Relaxed surfaces of TlDy15O25 (P1)

Miller indices refer to the conventional cell with roughly a = 9.3 Å, b = 9.2 Å, c = 9.1 Å, alpha = 70.6°, beta = 70.8°, gamma = 109.7°. A slab's termination, or an adsorbate's site, needn't be the most stable one. Unless it was free, the lattice is the bulk crystal's, which may come from another functional.

A (11-1) slab (60 Dy, 100 O and 4 Tl atoms), relaxed in r2SCAN with the first 75 atoms held:
164
Lattice="14.9744 0 0 7.3681 13.0905 0 0 0 26.7727" pbc="T T F"
O 7.419 4.015 11.02
O 15.108 4.541 11.024
O 10.733 10.976 10.993
O 9.112 1.306 11.146
O 16.634 7.225 11.089
O 7.636 10.823 11.168
O 10.881 4.349 11.285
O 13.018 7.348 11.331
O 9.392 7.778 11.285
Dy 12.992 5.107 11.622
Dy 9.01 5.564 11.615
Dy 12.664 12.2 11.566
Dy 15.112 2.255 11.653
Dy 11.342 8.865 11.652
O 13.433 10.087 11.656
Dy 3.639 2.118 11.834
Dy 11.129 2.124 11.844
Dy 5.49 5.055 11.826
Tl 14.967 8.462 11.824
Dy 7.343 8.656 11.831
Dy 16.98 5.199 12.039
Dy 18.368 8.496 12.026
Dy 9.185 12.238 11.992
Dy 16.654 12.201 12.028
Dy 7.174 1.965 12.05
Dy 20.653 11.775 12.071
O 13.141 2.979 12.435
O 20.294 9.549 12.389
O 16.678 9.957 12.368
O 18.756 12.98 12.377
O 7.067 6.473 12.533
O 14.83 0.216 12.559
O 14.553 12.814 12.627
O 3.92 6.37 12.675
O 3.727 0.114 12.89
O 1.843 3.049 12.891
O 5.358 3.156 12.949
O 12.732 10.347 12.914
O 9.395 5.356 13.823
O 12.896 5.54 13.847
O 11.002 8.452 13.884
O 10.795 2.204 14.07
O 14.848 8.334 14.096
O 7.563 8.86 14.101
O 7.697 2.051 14.244
O 16.541 5.624 14.223
O 9.089 11.544 14.165
O 18.311 8.667 14.362
O 20.447 11.666 14.408
O 16.822 12.096 14.362
Dy 12.725 3.428 14.643
Dy 11.403 0.093 14.728
O 13.494 1.315 14.732
Dy 7.567 6.573 14.73
Dy 5.447 9.426 14.699
Dy 16.44 9.883 14.692
Dy 11.068 6.437 14.91
Dy 18.559 6.442 14.921
Dy 12.92 9.374 14.903
Tl 7.422 12.781 14.901
Dy 14.773 12.974 14.908
Dy 5.74 3.003 15.148
Dy 16.716 3.43 15.105
Dy 9.246 3.466 15.068
Dy 14.603 6.284 15.127
Dy 9.434 9.517 15.115
Dy 10.822 12.814 15.103
O 1.765 1.186 15.445
O 5.381 0.777 15.466
O 3.842 4.209 15.454
O 5.596 7.298 15.512
O 7.285 4.535 15.635
O 14.496 10.791 15.61
O 14.614 4.042 15.703
O 11.35 10.688 15.751
O 16.744 9.862 7.799
O 20.374 9.881 7.804
O 18.574 12.973 7.841
O 7.591 0.142 8.118
O 18.352 6.574 8.095
O 9.202 2.987 8.163
O 7.41 12.842 8.168
O 3.471 0.022 8.252
O 5.501 2.997 8.307
O 1.968 3.409 8.284
O 15.086 6.479 8.277
O 9.091 9.987 8.27
O 6.126 5.736 8.427
Dy 5.556 0.77 8.589
Dy 1.6 1.193 8.618
Dy 3.87 4.525 8.627
Dy 5.152 7.887 8.594
Dy 18.557 10.882 8.589
Dy 13.044 0.639 8.744
Tl 7.434 3.923 8.737
Dy 15.149 11.053 8.717
Dy 16.723 7.895 8.805
Dy 10.953 10.944 8.829
Dy 9.551 0.868 8.877
Dy 15.024 4.383 8.86
Dy 7.106 10.744 8.892
Dy 10.874 4.149 9.104
Dy 13.284 7.431 9.117
Dy 9.197 7.93 9.078
O 12.82 5.188 9.281
O 9.31 5.711 9.287
O 11.382 8.635 9.258
O 13.021 11.693 9.373
O 14.582 2.219 9.468
O 11.501 2.084 9.629
O 7.107 8.405 9.63
O 14.741 8.987 9.59
O 5.505 5.86 9.747
O 18.635 8.866 9.841
O 16.779 11.83 9.861
O 20.252 11.937 9.903
O 1.963 1.051 10.777
O 5.456 1.209 10.772
O 3.579 4.153 10.829
O 12.811 1.596 16.013
O 11.16 4.428 15.98
O 9.275 7.367 15.982
O 12.787 7.462 16.029
O 16.824 9.71 16.883
O 20.276 9.817 16.912
O 18.471 12.773 16.942
O 7.618 0.158 17.133
O 18.189 6.485 17.116
O 7.314 12.664 17.114
O 9.086 2.822 17.253
O 15.137 6.325 17.319
O 9.035 10.007 17.284
O 1.929 3.355 17.47
O 10.711 13.007 17.519
Dy 1.456 1.134 17.627
O 5.534 2.847 17.569
Dy 5.534 0.59 17.677
Dy 3.856 4.436 17.691
Tl 7.541 4.201 17.881
Dy 14.705 4.158 17.877
Dy 5.157 7.719 17.88
Dy 11.111 10.692 17.918
Dy 15.01 10.903 17.876
O 5.859 5.57 18.014
Dy 16.668 7.914 18.043
Dy 6.935 10.572 18.048
Dy 9.601 0.696 18.071
Dy 12.993 0.655 18.116
Dy 10.949 4.062 18.145
Dy 9.143 7.735 18.133
Dy 13.139 7.353 18.179
Dy 18.509 10.773 18.189
O 14.654 2.057 18.542
O 12.83 5.147 18.539
O 9.245 5.488 18.526
O 11.217 8.522 18.476
O 12.994 11.627 18.456
O 7.141 8.429 18.631
O 14.683 8.808 18.603
O 11.318 1.989 18.725
O 18.482 8.699 18.94
O 16.702 11.822 18.949
O 20.352 11.763 19.023
O 5.021 5.667 19.214

A (-131) slab (60 Dy, 100 O and 4 Tl atoms), relaxed in r2SCAN with the first 73 atoms held:
164
Lattice="14.9448 0 0 -7.3005 13.1283 0 0 0 26.9666" pbc="T T F"
O 9.227 2.978 11.109
O 7.785 12.795 11.142
O 5.771 3.066 11.23
O 0.402 6.516 11.163
O -5.602 10.129 11.152
O 3.528 0.016 11.287
O 2.112 3.477 11.294
Dy 5.618 0.799 11.631
Dy 1.689 1.274 11.628
Dy 4.062 4.553 11.622
Dy 5.5 7.785 11.618
Dy 0.441 11.207 11.572
Dy 13.103 0.804 11.665
Dy 0.089 4.369 11.805
Dy -3.567 10.933 11.826
Dy 3.899 10.934 11.801
Dy 9.628 0.952 12.026
Tl 7.548 4.249 12.029
Dy 11.019 4.198 12.011
Dy -1.641 7.374 11.97
Dy 9.463 7.918 12.001
Dy 1.957 7.983 11.998
O -0.183 9.05 12.032
Dy 7.4 10.754 12.045
O -0.263 2.224 12.45
O -1.969 5.224 12.362
O 9.427 5.707 12.408
O -3.398 8.696 12.372
O -1.536 11.78 12.483
O 11.558 2.077 12.638
O 5.837 5.748 12.561
O 7.38 8.509 12.62
O 3.958 8.884 12.867
O 2.18 11.96 12.859
O 5.603 11.998 12.863
O 0.58 9.609 13.149
O 2.101 1.113 13.818
O 5.59 1.213 13.83
O 3.751 4.218 13.83
O 0.313 4.625 14.076
O -3.883 11.032 14.097
O 9.235 1.356 14.225
O 7.677 4.023 14.216
O 1.819 7.333 14.183
O 7.938 10.872 14.236
O -1.637 7.422 14.304
O 11.064 4.372 14.361
O 9.648 7.833 14.368
Dy 0.333 2.434 14.645
Dy -1.791 5.155 14.705
Dy 5.694 5.16 14.738
Dy 9.225 5.63 14.702
Dy -3.347 8.909 14.696
Dy -1.909 12.141 14.692
Dy 3.791 2.161 14.875
Dy 11.269 2.161 14.9
Dy 7.625 8.724 14.878
Dy 5.895 11.73 15.044
O 14.653 0.277 15.106
Dy 7.292 1.982 15.118
Dy 2.219 5.308 15.1
Tl 0.139 8.604 15.103
Dy 3.611 8.554 15.085
Dy -5.452 12.339 15.072
Dy 2.054 12.273 15.075
O 5.567 9.58 15.436
O 4.138 13.051 15.446
O 7.273 6.58 15.524
O 2.018 10.063 15.482
O -1.644 3.008 15.557
O -1.572 10.104 15.635
O 4.149 6.432 15.712
O -0.029 12.864 15.694
O -1.811 5.473 7.807
O 9.569 5.531 7.798
O -3.578 8.688 7.823
O 11.082 2.235 8.092
O 6.693 4.964 8.121
O 7.762 8.979 8.055
O 0.224 8.519 8.16
O 5.713 11.79 8.237
O 2.208 12.148 8.24
O 7.831 2.129 8.336
O 1.915 5.712 8.29
O 3.695 8.757 8.257
O -5.658 11.852 8.29
Dy -3.605 6.571 8.536
Dy 7.932 6.841 8.537
Dy 11.405 0.133 8.588
Dy 5.745 9.588 8.624
Dy 1.815 9.941 8.595
Dy 12.858 3.495 8.664
Dy -1.726 9.431 8.73
Dy 7.615 0.042 8.813
Dy 9.455 3.571 8.768
Dy 3.84 6.587 8.829
Dy -0.095 6.414 8.861
Dy -5.23 9.698 8.885
Tl 7.573 12.908 8.87
Dy 5.948 3.059 9.012
Dy 1.958 3.635 9.086
Dy -3.854 12.947 9.095
O 5.418 0.839 9.19
O 1.957 1.433 9.283
O 4.073 4.286 9.335
O 13.377 1.293 9.433
O 7.386 4.752 9.448
O -0.171 11.036 9.403
O 5.893 7.4 9.502
O -0.135 4.082 9.613
O -3.253 10.877 9.614
O 11.373 4.493 9.847
O 9.569 7.545 9.827
O -1.936 7.592 9.828
O 2.2 9.886 10.75
O 5.68 9.978 10.785
O 3.853 13.013 10.766
O 7.717 0.282 11.003
O 3.526 6.663 11.016
O 3.828 0.095 15.941
O 2.088 3.192 15.943
O 5.516 3.242 15.968
O 0.539 0.856 16.162
O 9.604 5.474 16.894
O -1.84 5.569 16.879
O -3.671 8.577 16.876
O 10.978 2.198 17.149
O 7.85 9.002 17.098
O 7.887 2.075 17.236
O 0.312 8.366 17.247
O 1.867 5.763 17.29
O 5.776 11.66 17.408
O -5.74 11.784 17.384
O 3.588 8.748 17.513
O 2.28 12.225 17.515
Dy 11.548 0.122 17.629
Dy 5.738 9.446 17.637
Dy 1.75 10.017 17.659
Dy 12.967 3.38 17.836
Dy 7.88 6.788 17.786
Dy 3.964 6.429 17.887
Dy -1.728 9.537 17.897
Dy 0.109 13.049 17.872
Dy 1.974 3.493 18.105
Dy 9.456 3.618 18.079
Dy -0.226 6.298 18.083
Dy -5.123 9.614 18.059
Dy -3.712 12.956 18.121
Tl 0.138 0.108 18.233
Dy 5.887 3.048 18.177
Dy -3.611 6.526 18.152
O 5.502 0.886 18.445
O 5.858 7.38 18.409
O -0.086 10.952 18.423
O 13.33 1.201 18.548
O 4.039 4.28 18.494
O 7.436 4.68 18.514
O 2.016 1.303 18.641
O -0.04 4.142 18.619
O -3.361 10.867 18.607
O 11.336 4.418 18.871
O -1.806 7.568 18.917
O 9.551 7.635 18.916
O 7.656 3.65 19.558

A (113) slab (60 Dy, 100 O and 4 Tl atoms), relaxed in r2SCAN with the first 76 atoms held:
164
Lattice="15.0568 0 0 -7.4763 13.1652 0 0 0 26.5647" pbc="T T F"
O 0.279 13.039 10.94
O 0.087 0.31 11.002
O 10.927 6.452 10.959
O 1.697 3.031 11.074
O 7.823 6.611 11.079
O 1.799 10.179 11.05
O 3.464 0.028 11.219
O 9.533 9.686 11.214
O -2.412 10.315 11.208
O -0.958 10.478 11.225
Dy 7.754 2.075 11.547
Dy -2.147 5.344 11.565
Dy -3.672 8.523 11.58
Dy -5.85 11.919 11.569
Dy 5.669 12.404 11.567
Dy -1.859 12.51 11.568
Dy 3.726 2.221 11.733
Dy 11.269 2.21 11.745
Dy 7.508 8.802 11.742
Tl 0.131 8.594 11.762
Dy -0.27 2.352 11.927
Dy 1.878 5.178 11.93
Dy 9.366 5.192 11.948
Dy 3.549 8.977 11.946
Dy 2.115 12.222 11.933
Dy 5.853 5.685 11.99
O 3.971 4.403 12.281
O 1.917 7.415 12.282
O 5.497 7.934 12.268
O 5.766 1.432 12.432
O -1.751 7.466 12.381
O 7.221 10.995 12.401
O 7.382 4.076 12.527
O -0.247 4.648 12.52
O 4.117 11.092 12.535
O 12.993 1.132 12.81
O 9.468 1.263 12.795
O 11.357 4.245 12.78
O -3.849 8.922 13.772
O -1.944 11.982 13.755
O -5.467 12.071 13.756
O 3.393 2.071 14.001
O 7.802 8.658 13.983
O 0.134 9.094 14.045
O 0.289 2.23 14.121
O 9.322 5.797 14.093
O 1.743 11.815 14.117
O 1.999 5.305 14.257
O 5.111 5.934 14.25
O 6.565 6.097 14.268
O 3.511 8.812 14.261
Dy 5.376 0.963 14.608
Dy 3.85 4.142 14.622
Dy 1.672 7.538 14.611
Dy -1.865 8.022 14.609
Dy 5.663 8.129 14.61
Dy 7.8 10.859 14.59
Tl 7.653 4.213 14.805
Dy -0.026 4.421 14.785
Dy -3.741 10.994 14.788
Dy 3.772 11.005 14.776
Dy 1.832 0.81 14.99
Dy 9.401 0.797 14.973
Dy 13.376 1.304 15.033
Dy 11.071 4.596 14.989
Dy 9.637 7.841 14.976
Dy -0.224 11.136 14.969
O 11.494 0.021 15.324
O 9.44 3.034 15.325
O 13.02 3.552 15.31
O 5.772 3.085 15.423
O -0.313 6.614 15.443
O 5.813 10.215 15.475
O 7.275 0.267 15.563
O -3.417 6.711 15.577
O 7.429 12.86 15.569
O 13.845 1.62 7.658
O 12.399 1.566 7.842
O 3.753 4.5 7.787
O 1.92 7.644 7.784
O 5.557 7.674 7.755
O 0.149 4.302 8.041
O 7.584 4.634 8.104
O 3.516 10.891 8.064
O 9.434 0.967 8.184
O 1.708 1.307 8.202
O 11.027 4.399 8.21
O 9.273 7.46 8.24
O 0.243 11.019 8.251
Dy 9.166 3.194 8.539
Dy -1.904 3.633 8.517
Dy 3.744 6.607 8.521
Dy 3.803 12.97 8.538
Dy 0.335 6.405 8.639
Dy 5.313 9.654 8.587
Tl 0.047 0.079 8.743
Dy 5.604 3.744 8.674
Dy 2.068 3.468 8.777
Dy 11.155 6.513 8.777
Dy 7.269 6.732 8.814
Dy 1.872 9.597 8.812
Dy 0.081 13.152 8.78
Dy 3.447 0.212 9.033
Dy 9.405 9.518 9.004
Dy -1.567 10.094 9.075
O -3.484 8.805 9.177
O -5.59 11.742 9.185
O -2.066 12.351 9.169
O 5.874 12.003 9.252
O 7.141 2.167 9.399
O -1.803 5.811 9.405
O 4.085 2.264 9.531
O 7.285 9.13 9.535
O -0.18 8.435 9.563
O 1.971 5.627 9.783
O 5.45 5.555 9.826
O 3.851 8.637 9.771
O 11.167 0.144 10.72
O 13.066 3.151 10.678
O 9.542 3.285 10.711
O -2.015 9.92 15.826
O -3.65 13.031 15.843
O -5.533 10.052 15.854
O 3.67 4.53 16.79
O 2.075 7.647 16.773
O 5.53 7.625 16.764
O 0.269 4.218 16.983
O 7.712 4.708 17.007
O 3.409 10.87 16.994
O 9.315 7.404 17.144
O 0.365 11.07 17.141
O 1.695 1.322 17.183
O 9.549 0.859 17.357
O 10.978 4.438 17.373
O 12.539 1.633 17.469
O 14.013 1.705 17.454
Dy 9.137 3.119 17.538
Dy -1.853 3.812 17.539
Dy 3.949 12.875 17.527
Dy 7.37 0.077 17.734
Dy 5.649 3.607 17.727
Dy 0.277 6.478 17.735
Dy -3.651 6.725 17.74
Dy 5.435 9.729 17.742
Dy 7.19 6.798 17.826
Tl 7.722 12.861 17.812
Dy 1.901 9.455 17.907
Dy 3.581 0.178 18.009
Dy 2.195 3.523 17.961
Dy 3.776 6.597 18.038
Dy 9.43 9.613 17.989
Dy -1.636 10.026 17.989
O 7.279 2.19 18.28
O -1.761 5.824 18.326
O -3.545 8.877 18.33
O 5.832 11.955 18.253
O -5.532 11.831 18.447
O -1.983 12.226 18.353
O 4.015 2.257 18.461
O -0.069 8.593 18.464
O 7.394 8.962 18.466
O 5.625 5.567 18.733
O 1.98 5.534 18.812
O 3.766 8.711 18.788

A (3-11) slab (60 Dy, 100 O and 4 Tl atoms), relaxed in r2SCAN with the first 66 atoms held:
164
Lattice="14.9448 0 0 7.3897 13.0241 0 0 0 27.5744" pbc="T T F"
O 10.937 1.966 11.622
O 7.684 8.616 11.602
O 3.623 2.517 11.652
O 16.929 5.156 11.788
O 10.807 8.695 11.8
O 16.899 12.239 11.823
O 9.088 11.774 11.918
O 20.388 12.194 11.913
O 15.13 2.151 11.954
Dy 5.64 7.571 12.146
Dy 5.567 1.349 12.241
Dy 13.026 1.382 12.247
Dy 10.892 4.241 12.232
Dy 7.145 10.724 12.214
Dy 2.091 0.959 12.261
Tl 7.421 4.207 12.274
Dy 14.906 4.38 12.461
Dy 11.123 10.872 12.455
Dy 18.589 10.895 12.464
Dy 16.744 7.363 12.649
Dy 9.098 1.229 12.697
Dy 3.935 4.492 12.696
Dy 9.239 7.343 12.711
Dy 12.782 7.767 12.65
Dy 15.132 11.022 12.797
O 14.661 6.583 13.003
O 13.154 9.972 13.038
O 4.022 0.011 13.121
O 12.849 3.571 13.085
O 20.293 9.542 13.118
O 16.87 9.558 13.084
O 7.145 0.14 13.322
O 11.239 6.226 13.276
O 3.883 6.756 13.261
O 5.71 3.211 13.515
O 9.3 3.369 13.526
O 7.098 6.96 13.707
O 7.861 5.721 13.867
O 7.531 10.903 14.438
O 13.18 1.014 14.52
O 1.691 1.157 14.476
O 15.22 4.278 14.7
O 10.918 10.652 14.72
O 18.549 11.203 14.75
O 9.521 0.818 14.887
O 3.398 4.357 14.898
O 9.49 7.9 14.921
O 16.624 7.435 15.016
O 12.98 7.856 15.012
O 15.111 10.837 15.053
Dy 13.176 3.233 15.245
Dy 14.681 6.386 15.312
Dy 20.492 10.035 15.339
Dy 13.007 10.068 15.346
Dy 10.873 12.927 15.331
Dy 17.017 9.645 15.36
Tl 7.402 12.893 15.373
Dy 7.497 0.042 15.56
Dy 3.714 6.534 15.554
Dy 11.181 6.557 15.562
Dy 9.335 3.024 15.747
Dy 5.373 3.429 15.749
Dy 11.471 0.153 15.795
Dy 1.83 3.005 15.81
Dy 9.079 9.914 15.795
Dy 7.723 6.683 15.896
O 14.871 6.551 8.33
O 16.65 9.796 8.325
O 13.077 9.797 8.421
O 15.042 12.976 8.649
O 18.461 6.312 8.694
O 11.019 6.788 8.712
O 14.913 0.034 8.759
O 9.115 3.172 8.82
O 7.566 6.452 8.799
Tl 14.858 8.626 8.77
O 10.943 0.045 8.921
O 16.881 3.449 8.907
O 5.576 3.49 8.861
O 9.342 9.614 8.887
Dy 13.096 11.889 9.074
Dy 7.241 2.065 9.163
Dy 9.453 5.346 9.192
Dy 5.545 5.681 9.205
Dy 12.983 5.824 9.317
Dy 18.251 8.519 9.253
Dy 11.028 2.157 9.483
Dy 3.714 2.378 9.504
Dy 16.496 5.531 9.529
Dy 7.508 8.611 9.452
Dy 11.332 8.873 9.541
Dy 16.765 11.701 9.527
Dy 15.222 2.126 9.633
Dy 9.004 11.726 9.6
Dy 20.337 12.283 9.605
O 2.154 0.869 10.007
O 5.366 0.884 10.017
O 13.089 1.502 10.008
O 5.376 7.912 9.987
O 6.995 10.724 9.974
O 11.42 4.344 10.053
O 14.519 4.426 10.213
O 18.692 10.527 10.211
O 11.306 11.185 10.171
O 13.075 7.578 10.482
O 16.754 7.69 10.473
O 15.185 10.081 10.683
O 14.424 11.279 10.658
O 7.56 2.218 11.337
O 5.656 5.345 11.426
O 9.077 5.495 11.364
O 7.238 2.271 16.132
O 9.446 5.186 16.212
O 12.84 5.18 16.193
O 5.773 5.635 16.156
O 18.988 8.673 16.206
O 12.846 12.301 16.205
O 11.404 2.439 16.35
O 3.835 1.895 16.359
O 7.112 8.811 16.437
O 20.644 11.903 16.603
O 9.27 12.065 16.627
O 14.619 2.632 16.861
O 15.394 1.394 16.982
O 15.032 6.506 17.483
O 13.055 9.712 17.515
O 16.683 9.825 17.533
O 18.446 6.276 17.776
O 11.096 6.877 17.813
O 15.268 12.992 17.777
O 10.945 0.089 17.949
O 2.114 3.54 18.023
O 9.443 9.462 17.969
O 9.184 3.04 18.218
O 5.526 3.562 18.185
O 7.766 6.481 18.225
Dy 7.202 2.009 18.321
Dy 5.571 5.802 18.341
Dy 9.682 5.27 18.369
Dy 3.742 2.054 18.547
Dy 11.392 2.255 18.529
Dy 13.123 5.72 18.491
Dy 18.44 8.596 18.489
Dy 13.259 11.83 18.477
Dy 7.351 8.816 18.591
Dy 16.476 5.64 18.734
Dy 11.528 8.921 18.728
Dy 16.805 11.575 18.708
Dy 9.317 11.774 18.799
Dy 20.347 12.097 18.778
Dy 15.208 2.332 19.033
O 5.493 0.886 19.105
O 11.523 4.333 19.113
O 5.475 7.859 19.132
Tl 14.948 8.746 19.113
O 13.262 1.245 19.237
O 7.277 10.957 19.182
O 2.007 0.922 19.347
O 18.772 10.674 19.276
O 11.32 11.07 19.307
O 14.75 4.446 19.444
O 13.157 7.654 19.615
O 16.758 7.678 19.625
O 14.911 10.848 19.637
